Relaxed crystal structures

Ba4Zr3TiO12 (I4mm), relaxed in r2SCANh:
{"group": "I4mm", "cell": {"a": 8.282, "c": 8.307}, "sites": [["Ba", "8c", 0.2493, 0.2493, 0], ["Zr", "2a", 0, 0, 0.2464], ["Zr", "4b", 0, 0.5, 0.2522], ["Ti", "2a", 0, 0, 0.7442], ["O", "2a", 0, 0, -0.0008], ["O", "2a", 0, 0, 0.5148], ["O", "4b", 0, 0.5, 0.0034], ["O", "8d", 0.242, 0, 0.7535], ["O", "8d", 0.25, 0, 0.2561]]}

BaTaO2N (Pmc21), relaxed in r2SCANh:
{"group": "Pmc2_1", "cell": {"a": 4.032, "b": 5.911, "c": 5.899}, "sites": [["Ba", "2a", 0, 0.7313, 0.01], ["Ta", "2b", 0.5, 0.2249, 0.0221], ["N", "2b", 0.5, -0.0014, 0.2433], ["O", "2b", 0.5, 0.4897, 0.2286], ["O", "2a", 0, 0.2546, -0.0109]]}

BaNbO2N (P31), relaxed in r2SCANh:
{"group": "P3_1", "cell": {"a": 5.845, "c": 7.165}, "sites": [["Ba", "3a", 0.3361, -0.005, 0.84], ["Nb", "3a", 0.3201, 0.0119, 0.3502], ["N", "3a", 0.1718, 0.1699, 0.4905], ["O", "3a", 0.6759, 0.1776, 0.4854], ["O", "3a", 0.1816, 0.6859, 0.4874]]}

BaNbO2N (Pmc21), relaxed in r2SCANh:
{"group": "Pmc2_1", "cell": {"a": 4.024, "b": 5.968, "c": 5.982}, "sites": [["Ba", "2a", 0, 0.727, 0.01], ["Nb", "2b", 0.5, 0.222, 0.0251], ["N", "2b", 0.5, 0.0003, 0.2352], ["O", "2b", 0.5, 0.4841, 0.2179], ["O", "2a", 0, 0.2512, -0.0223]]}

Ba3Ta2O5N2 (Cmc21), relaxed in r2SCANh:
{"group": "Cmc2_1", "cell": {"a": 21.44, "b": 5.867, "c": 5.84}, "sites": [["Ba", "4a", 0, 0.7353, 0.008], ["Ba", "8b", 0.184, 0.7372, 0.0067], ["Ta", "8b", 0.0958, 0.2291, 0.0157], ["N", "8b", 0.095, -0.0004, 0.2466], ["O", "8b", 0.0953, 0.4961, 0.2386], ["O", "4a", 0, 0.2608, -0.0058], ["O", "8b", 0.188, 0.2567, -0.005]]}

Ba2HgMoO6 (I4/m), relaxed in r2SCANh:
{"group": "I4/m", "cell": {"a": 5.893, "c": 8.552}, "sites": [["Ba", "4d", 0, 0.5, 0.25], ["Hg", "2a", 0, 0, 0], ["Mo", "2b", 0, 0, 0.5], ["O", "4e", 0, 0, 0.2765], ["O", "8h", 0.3181, 0.2318, 0]]}

Ba3Nb5O14N (P4bm), relaxed in r2SCANh:
{"group": "P4bm", "cell": {"a": 12.553, "c": 4.097}, "sites": [["Ba", "2a", 0, 0, 0.488], ["Ba", "4c", 0.1657, 0.6657, 0.4941], ["Nb", "2b", 0, 0.5, 0.0239], ["Nb", "8d", 0.0756, 0.2142, 0.0092], ["O", "8d", 0.339, 0.0083, -0.0379], ["O", "8d", 0.1386, 0.0675, -0.038], ["O", "4c", 0.2814, 0.7814, -0.0363], ["N", "2b", 0, 0.5, 0.4556], ["O", "8d", 0.0788, 0.2066, 0.4581]]}

Ba3Nb5O14N (Pc), relaxed in r2SCANh:
{"group": "Pc", "cell": {"a": 4.107, "b": 12.559, "c": 12.565, "beta": 90.05}, "sites": [["Ba", "2a", 0.488, 0.7503, 0], ["Ba", "2a", 0.4942, 0.073, 0.1657], ["Ba", "2a", 0.4957, 0.5991, 0.3102], ["Nb", "2a", 0.0139, 0.7505, 0.4979], ["Nb", "2a", 0.0168, 0.8295, 0.213], ["Nb", "2a", 0.0065, 0.5363, 0.0703], ["Nb", "2a", 0.0094, 0.6733, 0.783], ["Nb", "2a", 0.0081, 0.9613, 0.9214], ["N", "2a", 0.4504, 0.8228, 0.2047], ["O", "2a", 0.4553, 0.7526, 0.5007], ["O", "2a", 0.4533, 0.5396, 0.0743], ["O", "2a", 0.4534, 0.6731, 0.7895], ["O", "2a", 0.4564, 0.9571, 0.9192], ["O", "2a", 0.9536, 0.0932, 0.0018], ["O", "2a", 0.961, 0.7428, 0.345], ["O", "2a", 0.9458, 0.4034, 0.9922], ["O", "2a", 0.9546, 0.7577, 0.6553], ["O", "2a", 0.9623, 0.8906, 0.0622], ["O", "2a", 0.9573, 0.6738, 0.1394], ["O", "2a", 0.9605, 0.6095, 0.9291], ["O", "2a", 0.9588, 0.8166, 0.8588], ["O", "2a", 0.9672, 0.9754, 0.2775], ["O", "2a", 0.9594, 0.4655, 0.2139]]}

BaNbO2N (P4mm), relaxed in r2SCANh:
{"group": "P4mm", "cell": {"a": 4.04, "c": 4.468}, "sites": [["Ba", "1a", 0, 0, 0], ["Nb", "1b", 0.5, 0.5, 0.5123], ["N", "1b", 0.5, 0.5, 0.912], ["O", "2c", 0.5, 0, 0.4392]]}

Ba3Nb5O14N (P2), relaxed in r2SCANh:
{"group": "P2", "cell": {"a": 12.55, "b": 4.099, "c": 12.58, "beta": 89.92}, "sites": [["Ba", "1a", 0, 0.488, 0], ["Ba", "1d", 0.5, 0.4851, 0.5], ["Ba", "2e", 0.3225, 0.4927, 0.169], ["Ba", "2e", 0.8415, 0.4962, 0.3196], ["Nb", "1b", 0, 0.0159, 0.5], ["Nb", "1c", 0.5, 0.0114, 0], ["Nb", "2e", 0.0768, 0.0162, 0.2161], ["Nb", "2e", 0.7883, 0.004, 0.074], ["Nb", "2e", 0.4228, 0.0067, 0.7139], ["Nb", "2e", 0.7131, 0.0063, 0.5766], ["N", "2e", 0.0809, 0.4494, 0.2056], ["O", "1b", 0, 0.4589, 0.5], ["O", "1c", 0.5, 0.453, 0], ["O", "2e", 0.7893, 0.455, 0.0797], ["O", "2e", 0.4246, 0.4537, 0.7081], ["O", "2e", 0.7065, 0.4541, 0.576], ["O", "2e", 0.3457, 0.9482, 0.0047], ["O", "2e", 0.99, 0.9626, 0.3464], ["O", "2e", 0.1562, 0.9516, 0.5041], ["O", "2e", 0.5068, 0.954, 0.8435], ["O", "2e", 0.1426, 0.963, 0.0633], ["O", "2e", 0.9267, 0.9569, 0.1424], ["O", "2e", 0.3612, 0.9592, 0.5695], ["O", "2e", 0.5681, 0.9569, 0.6382], ["O", "2e", 0.2248, 0.9642, 0.2826], ["O", "2e", 0.7163, 0.9605, 0.2194]]}

Ba3Nb5O14N (Cm), relaxed in r2SCANh:
{"group": "Cm", "cell": {"a": 17.782, "b": 17.856, "c": 4.058, "beta": 90.21}, "sites": [["Ba", "4b", 0.25, 0.2501, 0.488], ["Ba", "2a", 0.1611, 0, 0.4904], ["Ba", "2a", 0.8316, 0, 0.4932], ["Ba", "4b", -0.0171, 0.3281, 0.4994], ["Nb", "2a", -0.0016, 0, 0.0198], ["Nb", "2a", 0.4972, 0, 0.0185], ["Nb", "4b", 0.1031, 0.181, 0.0081], ["Nb", "4b", 0.8923, 0.1793, 0.007], ["Nb", "4b", 0.3141, 0.1003, 0.0056], ["Nb", "4b", 0.6782, 0.1055, 0.0078], ["N", "2a", 0.0049, 0, 0.4566], ["N", "2a", 0.2777, 0, 0.9765], ["O", "2a", 0.4975, 0, 0.4658], ["O", "4b", 0.1084, 0.1866, 0.4638], ["O", "4b", 0.8929, 0.1832, 0.4636], ["O", "4b", 0.319, 0.1121, 0.4658], ["O", "4b", 0.6854, 0.1065, 0.4603], ["O", "4b", 0.0855, 0.0777, 0.9675], ["O", "4b", 0.9156, 0.0745, 0.9593], ["O", "4b", 0.4244, 0.0813, 0.9654], ["O", "4b", 0.5736, 0.0799, 0.9583], ["O", "4b", 0.1462, 0.2878, 0.9656], ["O", "4b", 0.8592, 0.2825, 0.961], ["O", "4b", 0.2166, 0.1504, 0.9685], ["O", "4b", 0.7851, 0.1452, 0.9654], ["O", "2a", 0.7157, 0, 0.9644], ["O", "4b", 0.0004, 0.2168, 0.968]]}

Ba3Nb5O14N (P1), relaxed in r2SCANh:
{"group": "P1", "cell": {"a": 12.658, "b": 12.599, "c": 4.049, "alpha": 90.05, "beta": 90.28, "gamma": 90.63}, "sites": [["Ba", "1a", 0.001, 0.499, 0.488], ["Ba", "1a", 0.501, 0.0004, 0.4853], ["Ba", "1a", 0.1543, 0.181, 0.4937], ["Ba", "1a", 0.8197, 0.8316, 0.4987], ["Ba", "1a", 0.6511, 0.3106, 0.4952], ["Ba", "1a", 0.3059, 0.649, 0.4947], ["Nb", "1a", 0.9988, 0.9991, 0.0135], ["Nb", "1a", 0.4972, 0.4943, 0.0158], ["Nb", "1a", 0.9221, 0.2882, 0.0054], ["Nb", "1a", 0.2828, 0.9239, 0.0077], ["Nb", "1a", 0.7142, 0.0726, 0.005], ["Nb", "1a", 0.0707, 0.7122, 0.0039], ["Nb", "1a", 0.2154, 0.4168, 0.0173], ["Nb", "1a", 0.4097, 0.2135, -0.0059], ["Nb", "1a", 0.5695, 0.7843, 0.004], ["Nb", "1a", 0.7813, 0.5742, 0.0069], ["N", "1a", 0.2051, 0.4321, 0.4584], ["N", "1a", 0.2775, 0.2712, 0.9836], ["O", "1a", 0.4344, 0.2035, 0.4678], ["O", "1a", 0.004, 0.0014, 0.4635], ["O", "1a", 0.5016, 0.4926, 0.4651], ["O", "1a", 0.9227, 0.2901, 0.4625], ["O", "1a", 0.2952, 0.9209, 0.4612], ["O", "1a", 0.7145, 0.0686, 0.4639], ["O", "1a", 0.0744, 0.7116, 0.4619], ["O", "1a", 0.5812, 0.7911, 0.4593], ["O", "1a", 0.7928, 0.5772, 0.4611], ["O", "1a", 0.0025, 0.1548, 0.9629], ["O", "1a", 0.159, 0.007, 0.9645], ["O", "1a", 0.8481, 0.99, 0.9596], ["O", "1a", 0.9936, 0.8461, 0.9511], ["O", "1a", 0.3471, 0.5085, 0.9675], ["O", "1a", 0.5066, 0.34, 0.9663], ["O", "1a", 0.5004, 0.6501, 0.9521], ["O", "1a", 0.6564, 0.4902, 0.9613], ["O", "1a", 0.8596, 0.4301, 0.9648], ["O", "1a", 0.4349, 0.8554, 0.9673], ["O", "1a", 0.5809, 0.1357, 0.9639], ["O", "1a", 0.1409, 0.5791, 0.9631], ["O", "1a", 0.0631, 0.3583, 0.9652], ["O", "1a", 0.368, 0.0612, 0.9662], ["O", "1a", 0.6463, 0.9256, 0.9592], ["O", "1a", 0.9308, 0.6401, 0.9646], ["O", "1a", 0.7178, 0.7133, 0.967], ["O", "1a", 0.7836, 0.2142, 0.964], ["O", "1a", 0.2158, 0.7853, 0.9639]]}

Ba3Nb5O14N (Pc), relaxed in r2SCANh:
{"group": "Pc", "cell": {"a": 3.995, "b": 12.641, "c": 12.744, "beta": 90.32}, "sites": [["Ba", "2a", 0, 0.0701, 0], ["Ba", "2a", 0.0044, 0.249, 0.6473], ["Ba", "2a", 0.9932, 0.4096, 0.343], ["Nb", "2a", 0.4781, 0.2487, 0.1534], ["Nb", "2a", 0.4858, 0.3233, 0.8688], ["Nb", "2a", 0.4886, 0.4626, 0.5805], ["Nb", "2a", 0.4921, 0.1673, 0.4334], ["Nb", "2a", 0.4945, 0.0348, 0.7362], ["O", "2a", 0.0168, 0.1868, 0.4368], ["O", "2a", 0.0187, 0.0437, 0.7142], ["O", "2a", 0.0192, 0.2436, 0.1455], ["O", "2a", 0.0204, 0.3254, 0.8524], ["O", "2a", 0.0218, 0.4622, 0.5694], ["O", "2a", 0.5166, 0.3932, 0.7144], ["O", "2a", 0.5175, 0.1164, 0.5722], ["O", "2a", 0.5175, 0.2398, 0.9909], ["O", "2a", 0.5178, 0.4605, 0.9313], ["O", "2a", 0.5182, 0.2593, 0.3022], ["O", "2a", 0.5196, 0.1835, 0.7825], ["O", "2a", 0.5207, 0.0917, 0.1432], ["O", "2a", 0.5245, 0.331, 0.5027], ["O", "2a", 0.5358, 0.4001, 0.1507], ["N", "2a", 0.5104, 0.0297, 0.3688]]}
